Relaxed surfaces of MgAg6Al3 (P21/m)

Miller indices refer to the conventional cell with roughly a = 8.4 Å, b = 4.4 Å, c = 9.5 Å, beta = 98.8°. A slab's termination, or an adsorbate's site, needn't be the most stable one. Unless it was free, the lattice is the bulk crystal's, which may come from another functional.

A (113) slab (60 Ag, 30 Al and 10 Mg atoms), relaxed in r2SCAN:
100
Lattice="9.5389 0 0 -4.6926 15.0036 0 0 0 24.0123" pbc="T T F"
Mg -2.3 13.417 7.141
Ag 9.415 0.021 7.19
Mg 2.342 1.604 7.218
Ag 4.678 8.916 7.182
Ag 4.709 11.997 7.237
Ag 4.895 0.042 7.337
Al 7.156 1.559 7.283
Ag -0.214 3.096 7.263
Ag 2.285 4.548 7.287
Al 7.114 4.658 7.336
Ag 4.778 6.01 7.29
Ag -0.131 6.112 7.293
Al 2.384 7.414 7.291
Al 2.474 10.445 7.309
Al 2.496 13.53 7.29
Ag 4.885 3.065 7.387
Al 7.126 7.601 7.42
Ag 0.124 8.99 7.384
Ag -2.383 10.427 7.375
Ag 0.244 11.999 7.382
Al 0.473 4.434 9.548
Mg 5.275 10.423 9.541
Ag 0.372 1.506 9.586
Al 5.137 1.596 9.632
Al 0.548 7.42 9.638
Al 0.512 10.506 9.623
Ag 2.765 11.996 9.623
Al 0.476 13.562 9.603
Mg 5.188 13.584 9.595
Ag 2.867 0.048 9.689
Ag 7.399 0.09 9.658
Ag 2.86 3.02 9.694
Ag 7.483 3.068 9.705
Al 5.193 4.612 9.671
Ag 2.827 5.996 9.69
Ag 5.287 7.508 9.71
Ag 2.774 8.983 9.672
Ag -1.813 12.064 9.683
Ag -1.812 5.96 9.8
Ag -1.71 8.935 9.825
Ag 0.872 8.978 11.945
Al -1.409 10.583 11.949
Ag 0.85 12.095 11.917
Ag 5.61 0.064 11.964
Al 8.146 1.426 11.966
Al 3.298 1.593 12.046
Ag 0.932 2.993 11.959
Ag 5.834 2.954 12.048
Al -1.345 4.413 12.041
Ag 0.915 5.976 12.005
Mg 3.428 7.456 12.007
Mg 3.324 10.566 12.006
Ag -3.702 12.046 12.007
Ag 3.352 13.519 11.953
Al -1.442 13.609 11.971
Ag 0.973 0.025 12.054
Ag 3.4 4.503 12.06
Ag 5.902 5.927 12.095
Al -1.378 7.439 12.064
Ag 5.879 9.045 12.067
Ag -1.077 9.087 14.188
Ag -0.975 12.063 14.213
Ag 8.577 2.971 14.323
Ag -0.975 5.959 14.329
Ag 3.978 9.039 14.34
Ag 1.465 10.514 14.303
Ag 3.924 12.027 14.322
Al 1.559 13.41 14.342
Ag -0.732 14.954 14.307
Ag 3.892 15.002 14.319
Al 6.307 1.422 14.381
Ag 1.533 1.512 14.426
Ag 4.045 2.929 14.354
Mg 1.564 4.439 14.418
Al 6.276 4.46 14.409
Ag 3.987 6.026 14.389
Al 6.239 7.516 14.389
Al 6.204 10.602 14.374
Mg 1.476 7.599 14.471
Al -3.26 13.588 14.465
Ag 6.508 6.023 16.63
Ag -0.404 7.596 16.638
Ag 6.628 9.032 16.628
Al -0.374 10.421 16.592
Ag 1.866 14.957 16.626
Al 4.289 1.46 16.729
Ag 6.549 2.976 16.676
Al 4.256 4.492 16.722
Al 4.277 7.578 16.703
Al 4.368 10.608 16.722
Ag -2.656 11.91 16.719
Ag 1.974 12.012 16.722
Al -0.363 13.364 16.676
Ag 4.467 13.474 16.725
Ag -2.573 14.926 16.749
Mg -0.437 1.415 16.794
Ag 2.029 2.998 16.822
Ag 2.042 6.025 16.776
Ag 2.073 9.106 16.83
Mg -0.487 4.605 16.872

A (31-1) slab (60 Ag, 30 Al and 10 Mg atoms), relaxed in r2SCAN:
100
Lattice="10.1587 0 0 -3.9749 14.0765 0 0 0 24.0856" pbc="T T F"
Ag 7.51 1.936 7.111
Ag 0.026 3.266 7.201
Mg 0.753 11.704 7.184
Ag 4.728 0.526 7.268
Ag 2.682 4.571 7.348
Al 7.746 4.551 7.333
Al 0.358 5.989 7.261
Al 3.032 7.374 7.343
Mg -2.015 10.163 7.347
Ag -1.862 13.188 7.304
Ag 3.283 13.187 7.317
Al 9.86 0.462 7.351
Al 2.339 1.824 7.368
Al 5.084 3.173 7.356
Ag 5.344 5.887 7.398
Ag 8.105 7.228 7.439
Ag 0.57 8.69 7.404
Ag 3.154 10.172 7.387
Ag 5.733 11.75 7.367
Ag 5.588 8.745 7.474
Mg 6.455 0.794 9.519
Ag 8.974 2.251 9.624
Ag -0.922 5.082 9.613
Al 2.087 9.127 9.619
Al 4.784 10.536 9.579
Ag 1.272 0.8 9.715
Ag 3.87 2.228 9.703
Al 1.411 3.584 9.679
Ag 6.481 3.659 9.738
Al 4.111 4.942 9.706
Al 6.806 6.326 9.686
Ag 1.783 6.378 9.678
Al -0.636 7.732 9.687
Ag -0.293 10.442 9.742
Ag -2.764 11.892 9.721
Ag 2.329 11.884 9.718
Mg -0.26 13.369 9.679
Ag 4.957 13.382 9.73
Ag 4.397 7.662 9.88
Ag 7.116 9.01 9.875
Ag 0.859 8.152 11.941
Al 3.886 12.244 11.936
Ag 2.983 0.88 12.05
Ag 8.079 0.9 12.026
Ag 3.047 3.831 12.015
Mg 8.241 3.83 11.985
Ag 0.595 5.295 12.036
Ag 3.564 9.5 11.984
Al 1.149 10.834 12.012
Ag 1.496 13.538 12.028
Al -3.576 13.618 11.963
Ag 0.531 2.344 12.071
Mg 5.496 2.345 12.1
Ag 5.658 5.275 12.059
Al 3.179 6.634 12.123
Ag -1.893 6.713 12.058
Al 5.876 8.007 12.15
Al -1.546 9.417 12.074
Ag 6.198 10.752 12.102
Ag -1.256 12.099 12.145
Ag 2.646 11.241 14.211
Ag 5.365 12.589 14.206
Ag 7.256 2.516 14.347
Ag -0.104 9.81 14.344
Al 9.626 1.233 14.38
Al 2.167 2.591 14.407
Ag -0.292 3.947 14.382
Ag 2.306 5.375 14.37
Mg -0.137 6.883 14.407
Ag 4.805 6.87 14.356
Ag 2.368 8.359 14.365
Ag 7.433 8.367 14.368
Al 0.239 12.52 14.398
Ag -2.179 13.873 14.408
Al 2.956 13.925 14.4
Ag 4.5 1.093 14.472
Ag 4.762 3.924 14.462
Al 4.978 9.715 14.506
Al -2.484 11.124 14.467
Mg 7.282 5.381 14.566
Ag 4.174 11.507 16.612
Ag 1.657 13.024 16.647
Ag 8.393 0.288 16.687
Ag 0.896 1.604 16.738
Al 8.653 3.002 16.729
Al 1.239 4.351 16.717
Al 3.877 5.713 16.735
Ag 4.029 8.501 16.719
Mg 1.618 10.088 16.738
Ag 6.608 10.079 16.699
Ag -0.967 11.562 16.682
Al -3.429 12.877 16.742
Al 3.221 0.186 16.824
Al 5.991 1.624 16.752
Ag -1.15 5.649 16.817
Ag 1.465 7.063 16.782
Ag 6.479 7.065 16.768
Ag 3.552 2.909 16.885
Mg -1.149 8.548 16.901
Ag 6.227 4.239 16.975
